Relaxed structures: Ag2Ga2S3Te

Biaxial strain was applied to Ag2Ga2S3Te in the (010) plane. Positive strain is tensile. Indices refer to the conventional cell of the ordered crystal (C2). On the tetragonal axes of the simpler crystal in which Ga and Ag aren't told apart, (010) is of the type {100}. The atoms and the rest of the lattice relaxed, so that the only stress is the imposed one.

Ag2Ga2S3Te (C2), relaxed in AM05 (VASP):
{"group": "C2", "cell": {"a": 12.214, "b": 5.737, "c": 5.924, "beta": 117.14}, "sites": [["Ag", "4c", 0.1404, 0.9986, 0.8683], ["Ga", "4c", 0.1297, 0.4583, 0.394], ["S", "2b", 0, 0.2451, 0.5], ["S", "4c", 0.2497, 0.2155, 0.2878], ["Te", "2a", 0, 0.7115, 0]]}

Ag2Ga2S3Te (C2), relaxed in OFR2 (VASP):
{"group": "C2", "cell": {"a": 12.09, "b": 5.732, "c": 5.971, "beta": 117.38}, "sites": [["Ag", "4c", 0.1426, 0.001, 0.873], ["Ga", "4c", 0.1289, 0.458, 0.3928], ["S", "2b", 0, 0.2445, 0.5], ["S", "4c", 0.2494, 0.715, 0.7075], ["Te", "2a", 0, 0.7087, 0]]}

Ag2Ga2S3Te (C2), relaxed in revPBE0 (our DFT code):
{"group": "C2", "cell": {"a": 12.231, "b": 5.89, "c": 6.101, "beta": 117.65}, "sites": [["Ag", "4c", 0.1378, 0.9976, 0.8669], ["Ga", "4c", 0.1306, 0.4598, 0.3942], ["S", "2b", 0, 0.2568, 0.5], ["S", "4c", 0.2496, 0.2145, 0.2981], ["Te", "2a", 0, 0.7009, 0]]}

Ag2Ga2S3Te (C2), -1.5% biaxial strain in the (010) plane, relaxed in HSE06 (our DFT code):
{"group": "C2", "cell": {"a": 12.0, "b": 5.945, "c": 5.956, "beta": 117.57}, "sites": [["Ag", "4c", 0.1377, 0.9986, 0.8666], ["Ga", "4c", 0.1313, 0.4592, 0.3947], ["S", "2b", 0, 0.2549, 0.5], ["S", "4c", 0.2497, 0.2145, 0.2943], ["Te", "2a", 0, 0.7018, 0]]}

Ag2Ga2S3Te (C2), -1.5% biaxial strain in the (010) plane, relaxed in PBEsol (our DFT code):
{"group": "C2", "cell": {"a": 12.002, "b": 5.832, "c": 5.826, "beta": 117.16}, "sites": [["Ag", "4c", 0.1402, 0.9992, 0.866], ["Ga", "4c", 0.1304, 0.4583, 0.3938], ["S", "2b", 0, 0.2456, 0.5], ["S", "4c", 0.2496, 0.2147, 0.2854], ["Te", "2a", 0, 0.7115, 0]]}

Ag2Ga2S3Te (C2), -1.5% biaxial strain in the (010) plane, relaxed in r2SCAN (our DFT code):
{"group": "C2", "cell": {"a": 11.943, "b": 5.916, "c": 5.954, "beta": 117.55}, "sites": [["Ag", "4c", 0.1406, 0.0011, 0.8697], ["Ga", "4c", 0.1306, 0.4582, 0.3937], ["S", "2b", 0, 0.251, 0.5], ["S", "4c", 0.2495, 0.7141, 0.7056], ["Te", "2a", 0, 0.7035, 0]]}

Ag2Ga2S3Te (C2), -1.5% biaxial strain in the (010) plane, relaxed in AM05 (VASP):
{"group": "C2", "cell": {"a": 12.03, "b": 5.851, "c": 5.835, "beta": 117.15}, "sites": [["Ag", "4c", 0.1388, 0.9983, 0.8655], ["Ga", "4c", 0.1308, 0.4585, 0.3946], ["S", "2b", 0, 0.2473, 0.5], ["S", "4c", 0.2496, 0.2153, 0.286], ["Te", "2a", 0, 0.71, 0]]}

Ag2Ga2S3Te (C2), -1.5% biaxial strain in the (010) plane, relaxed in OFR2 (VASP):
{"group": "C2", "cell": {"a": 11.91, "b": 5.851, "c": 5.881, "beta": 117.39}, "sites": [["Ag", "4c", 0.1403, 0.0002, 0.8687], ["Ga", "4c", 0.1305, 0.4585, 0.3934], ["S", "2b", 0, 0.248, 0.5], ["S", "4c", 0.2497, 0.7144, 0.7099], ["Te", "2a", 0, 0.7073, 0]]}

Ag2Ga2S3Te (C2), -1.5% biaxial strain in the (010) plane, relaxed in revPBE0 (our DFT code):
{"group": "C2", "cell": {"a": 12.048, "b": 5.996, "c": 6.013, "beta": 117.67}, "sites": [["Ag", "4c", 0.1363, 0.9981, 0.8655], ["Ga", "4c", 0.1317, 0.4596, 0.395], ["S", "2b", 0, 0.2579, 0.5], ["S", "4c", 0.2496, 0.2144, 0.2963], ["Te", "2a", 0, 0.6994, 0]]}

Ag2Ga2S3Te (C2), -0.75% biaxial strain in the (010) plane, relaxed in HSE06 (our DFT code):
{"group": "C2", "cell": {"a": 12.091, "b": 5.89, "c": 6.001, "beta": 117.57}, "sites": [["Ag", "4c", 0.1385, 0.9986, 0.8676], ["Ga", "4c", 0.1307, 0.4592, 0.3943], ["S", "2b", 0, 0.2542, 0.5], ["S", "4c", 0.2497, 0.2146, 0.2952], ["Te", "2a", 0, 0.7026, 0]]}

Ag2Ga2S3Te (C2), -0.75% biaxial strain in the (010) plane, relaxed in PBEsol (our DFT code):
{"group": "C2", "cell": {"a": 12.094, "b": 5.773, "c": 5.87, "beta": 117.16}, "sites": [["Ag", "4c", 0.141, 0.9995, 0.8676], ["Ga", "4c", 0.1298, 0.4582, 0.3935], ["S", "2b", 0, 0.2442, 0.5], ["S", "4c", 0.2497, 0.2149, 0.2864], ["Te", "2a", 0, 0.7122, 0]]}

Ag2Ga2S3Te (C2), -0.75% biaxial strain in the (010) plane, relaxed in r2SCAN (our DFT code):
{"group": "C2", "cell": {"a": 12.034, "b": 5.856, "c": 5.999, "beta": 117.55}, "sites": [["Ag", "4c", 0.1417, 0.0014, 0.8714], ["Ga", "4c", 0.1298, 0.458, 0.3931], ["S", "2b", 0, 0.2497, 0.5], ["S", "4c", 0.2494, 0.7141, 0.7045], ["Te", "2a", 0, 0.7045, 0]]}

Ag2Ga2S3Te (C2), -0.75% biaxial strain in the (010) plane, relaxed in AM05 (VASP):
{"group": "C2", "cell": {"a": 12.122, "b": 5.793, "c": 5.879, "beta": 117.15}, "sites": [["Ag", "4c", 0.1397, 0.9986, 0.8672], ["Ga", "4c", 0.1303, 0.4583, 0.3944], ["S", "2b", 0, 0.2462, 0.5], ["S", "4c", 0.2496, 0.2154, 0.2869], ["Te", "2a", 0, 0.7105, 0]]}

Ag2Ga2S3Te (C2), -0.75% biaxial strain in the (010) plane, relaxed in OFR2 (VASP):
{"group": "C2", "cell": {"a": 12.001, "b": 5.79, "c": 5.925, "beta": 117.39}, "sites": [["Ag", "4c", 0.1415, 0.0007, 0.871], ["Ga", "4c", 0.1297, 0.4582, 0.3932], ["S", "2b", 0, 0.2461, 0.5], ["S", "4c", 0.2495, 0.7148, 0.7086], ["Te", "2a", 0, 0.7079, 0]]}

Ag2Ga2S3Te (C2), -0.75% biaxial strain in the (010) plane, relaxed in revPBE0 (our DFT code):
{"group": "C2", "cell": {"a": 12.14, "b": 5.942, "c": 6.058, "beta": 117.67}, "sites": [["Ag", "4c", 0.1371, 0.9978, 0.8663], ["Ga", "4c", 0.1311, 0.4597, 0.3946], ["S", "2b", 0, 0.2573, 0.5], ["S", "4c", 0.2496, 0.2145, 0.2973], ["Te", "2a", 0, 0.7002, 0]]}

Ag2Ga2S3Te (C2), +0.75% biaxial strain in the (010) plane, relaxed in HSE06 (our DFT code):
{"group": "C2", "cell": {"a": 12.274, "b": 5.78, "c": 6.092, "beta": 117.57}, "sites": [["Ag", "4c", 0.1399, 0.9981, 0.8691], ["Ga", "4c", 0.1296, 0.4593, 0.3935], ["S", "2b", 0, 0.253, 0.5], ["S", "4c", 0.2496, 0.2146, 0.2968], ["Te", "2a", 0, 0.7043, 0]]}

Ag2Ga2S3Te (C2), +0.75% biaxial strain in the (010) plane, relaxed in PBEsol (our DFT code):
{"group": "C2", "cell": {"a": 12.277, "b": 5.654, "c": 5.959, "beta": 117.16}, "sites": [["Ag", "4c", 0.1426, 0.9998, 0.8703], ["Ga", "4c", 0.1286, 0.458, 0.3929], ["S", "2b", 0, 0.2419, 0.5], ["S", "4c", 0.2497, 0.2151, 0.2881], ["Te", "2a", 0, 0.7138, 0]]}

Ag2Ga2S3Te (C2), +0.75% biaxial strain in the (010) plane, relaxed in r2SCAN (our DFT code):
{"group": "C2", "cell": {"a": 12.216, "b": 5.738, "c": 6.09, "beta": 117.55}, "sites": [["Ag", "4c", 0.1439, 0.0018, 0.8746], ["Ga", "4c", 0.1286, 0.4577, 0.3924], ["S", "2b", 0, 0.2472, 0.5], ["S", "4c", 0.2492, 0.7145, 0.7025], ["Te", "2a", 0, 0.706, 0]]}

Ag2Ga2S3Te (C2), +0.75% biaxial strain in the (010) plane, relaxed in AM05 (VASP):
{"group": "C2", "cell": {"a": 12.305, "b": 5.681, "c": 5.968, "beta": 117.15}, "sites": [["Ag", "4c", 0.1411, 0.9984, 0.8692], ["Ga", "4c", 0.1292, 0.4584, 0.3937], ["S", "2b", 0, 0.2443, 0.5], ["S", "4c", 0.2496, 0.2155, 0.2885], ["Te", "2a", 0, 0.7124, 0]]}

Ag2Ga2S3Te (C2), +0.75% biaxial strain in the (010) plane, relaxed in OFR2 (VASP):
{"group": "C2", "cell": {"a": 12.182, "b": 5.675, "c": 6.015, "beta": 117.39}, "sites": [["Ag", "4c", 0.1437, 0.0013, 0.8747], ["Ga", "4c", 0.1283, 0.4578, 0.3922], ["S", "2b", 0, 0.2432, 0.5], ["S", "4c", 0.2493, 0.7152, 0.7064], ["Te", "2a", 0, 0.7096, 0]]}

Ag2Ga2S3Te (C2), +0.75% biaxial strain in the (010) plane, relaxed in revPBE0 (our DFT code):
{"group": "C2", "cell": {"a": 12.323, "b": 5.836, "c": 6.15, "beta": 117.67}, "sites": [["Ag", "4c", 0.1383, 0.997, 0.867], ["Ga", "4c", 0.1301, 0.46, 0.3938], ["S", "2b", 0, 0.2567, 0.5], ["S", "4c", 0.2494, 0.2145, 0.2988], ["Te", "2a", 0, 0.7018, 0]]}

Ag2Ga2S3Te (C2), +1.5% biaxial strain in the (010) plane, relaxed in HSE06 (our DFT code):
{"group": "C2", "cell": {"a": 12.365, "b": 5.725, "c": 6.137, "beta": 117.57}, "sites": [["Ag", "4c", 0.1405, 0.9977, 0.8695], ["Ga", "4c", 0.1291, 0.4595, 0.3931], ["S", "2b", 0, 0.2526, 0.5], ["S", "4c", 0.2495, 0.2146, 0.2975], ["Te", "2a", 0, 0.7052, 0]]}

Ag2Ga2S3Te (C2), +1.5% biaxial strain in the (010) plane, relaxed in PBEsol (our DFT code):
{"group": "C2", "cell": {"a": 12.368, "b": 5.594, "c": 6.003, "beta": 117.16}, "sites": [["Ag", "4c", 0.1435, 0.9998, 0.8716], ["Ga", "4c", 0.1281, 0.458, 0.3927], ["S", "2b", 0, 0.2408, 0.5], ["S", "4c", 0.2497, 0.2152, 0.2889], ["Te", "2a", 0, 0.7148, 0]]}

Ag2Ga2S3Te (C2), +1.5% biaxial strain in the (010) plane, relaxed in r2SCAN (our DFT code):
{"group": "C2", "cell": {"a": 12.306, "b": 5.679, "c": 6.135, "beta": 117.55}, "sites": [["Ag", "4c", 0.1449, 0.0018, 0.8759], ["Ga", "4c", 0.128, 0.4577, 0.392], ["S", "2b", 0, 0.2462, 0.5], ["S", "4c", 0.2493, 0.7146, 0.7017], ["Te", "2a", 0, 0.707, 0]]}

Ag2Ga2S3Te (C2), +1.5% biaxial strain in the (010) plane, relaxed in AM05 (VASP):
{"group": "C2", "cell": {"a": 12.396, "b": 5.624, "c": 6.012, "beta": 117.15}, "sites": [["Ag", "4c", 0.1418, 0.9981, 0.87], ["Ga", "4c", 0.1287, 0.4585, 0.3934], ["S", "2b", 0, 0.2436, 0.5], ["S", "4c", 0.2495, 0.2156, 0.2892], ["Te", "2a", 0, 0.7134, 0]]}

Ag2Ga2S3Te (C2), +1.5% biaxial strain in the (010) plane, relaxed in OFR2 (VASP):
{"group": "C2", "cell": {"a": 12.273, "b": 5.617, "c": 6.06, "beta": 117.39}, "sites": [["Ag", "4c", 0.1446, 0.0014, 0.876], ["Ga", "4c", 0.1277, 0.4576, 0.3918], ["S", "2b", 0, 0.2422, 0.5], ["S", "4c", 0.2492, 0.7153, 0.7055], ["Te", "2a", 0, 0.7105, 0]]}

Ag2Ga2S3Te (C2), +1.5% biaxial strain in the (010) plane, relaxed in revPBE0 (our DFT code):
{"group": "C2", "cell": {"a": 12.415, "b": 5.782, "c": 6.196, "beta": 117.67}, "sites": [["Ag", "4c", 0.1388, 0.9963, 0.8669], ["Ga", "4c", 0.1297, 0.4603, 0.3935], ["S", "2b", 0, 0.2566, 0.5], ["S", "4c", 0.2492, 0.2144, 0.2995], ["Te", "2a", 0, 0.7027, 0]]}

Ag2Ga2S3Te (C2), +1.5% biaxial strain in the (010) plane, other dimensions held, relaxed in HSE06 (our DFT code):
{"group": "C2", "cell": {"a": 12.365, "b": 5.836, "c": 6.137, "beta": 117.57}, "sites": [["Ag", "4c", 0.1376, 0.9965, 0.8668], ["Ga", "4c", 0.1303, 0.4599, 0.3944], ["S", "2b", 0, 0.2561, 0.5], ["S", "4c", 0.2494, 0.2152, 0.2979], ["Te", "2a", 0, 0.7021, 0]]}

Ag2Ga2S3Te (C2), +1.5% biaxial strain in the (010) plane, other dimensions held, relaxed in PBEsol (our DFT code):
{"group": "C2", "cell": {"a": 12.368, "b": 5.713, "c": 6.003, "beta": 117.16}, "sites": [["Ag", "4c", 0.1409, 0.9984, 0.8686], ["Ga", "4c", 0.1292, 0.4586, 0.3936], ["S", "2b", 0, 0.2444, 0.5], ["S", "4c", 0.2495, 0.2155, 0.2882], ["Te", "2a", 0, 0.7122, 0]]}

Ag2Ga2S3Te (C2), +1.5% biaxial strain in the (010) plane, other dimensions held, relaxed in r2SCAN (our DFT code):
{"group": "C2", "cell": {"a": 12.306, "b": 5.798, "c": 6.135, "beta": 117.55}, "sites": [["Ag", "4c", 0.1416, 0.0001, 0.8719], ["Ga", "4c", 0.1293, 0.4585, 0.3932], ["S", "2b", 0, 0.2507, 0.5], ["S", "4c", 0.2497, 0.7147, 0.7022], ["Te", "2a", 0, 0.7042, 0]]}

Ag2Ga2S3Te (C2), +1.5% biaxial strain in the (010) plane, other dimensions held, relaxed in AM05 (VASP):
{"group": "C2", "cell": {"a": 12.396, "b": 5.738, "c": 6.012, "beta": 117.15}, "sites": [["Ag", "4c", 0.1392, 0.9968, 0.8671], ["Ga", "4c", 0.1298, 0.459, 0.3943], ["S", "2b", 0, 0.247, 0.5], ["S", "4c", 0.2493, 0.2158, 0.2887], ["Te", "2a", 0, 0.711, 0]]}

Ag2Ga2S3Te (C2), +1.5% biaxial strain in the (010) plane, other dimensions held, relaxed in OFR2 (VASP):
{"group": "C2", "cell": {"a": 12.273, "b": 5.732, "c": 6.06, "beta": 117.39}, "sites": [["Ag", "4c", 0.1415, 0.9998, 0.8725], ["Ga", "4c", 0.129, 0.4585, 0.3933], ["S", "2b", 0, 0.2463, 0.5], ["S", "4c", 0.2496, 0.7155, 0.7065], ["Te", "2a", 0, 0.7076, 0]]}

Ag2Ga2S3Te (C2), +1.5% biaxial strain in the (010) plane, other dimensions held, relaxed in revPBE0 (our DFT code):
{"group": "C2", "cell": {"a": 12.415, "b": 5.889, "c": 6.196, "beta": 117.67}, "sites": [["Ag", "4c", 0.1358, 0.9948, 0.863], ["Ga", "4c", 0.1307, 0.461, 0.3944], ["S", "2b", 0, 0.2604, 0.5], ["S", "4c", 0.2489, 0.2146, 0.2998], ["Te", "2a", 0, 0.7004, 0]]}
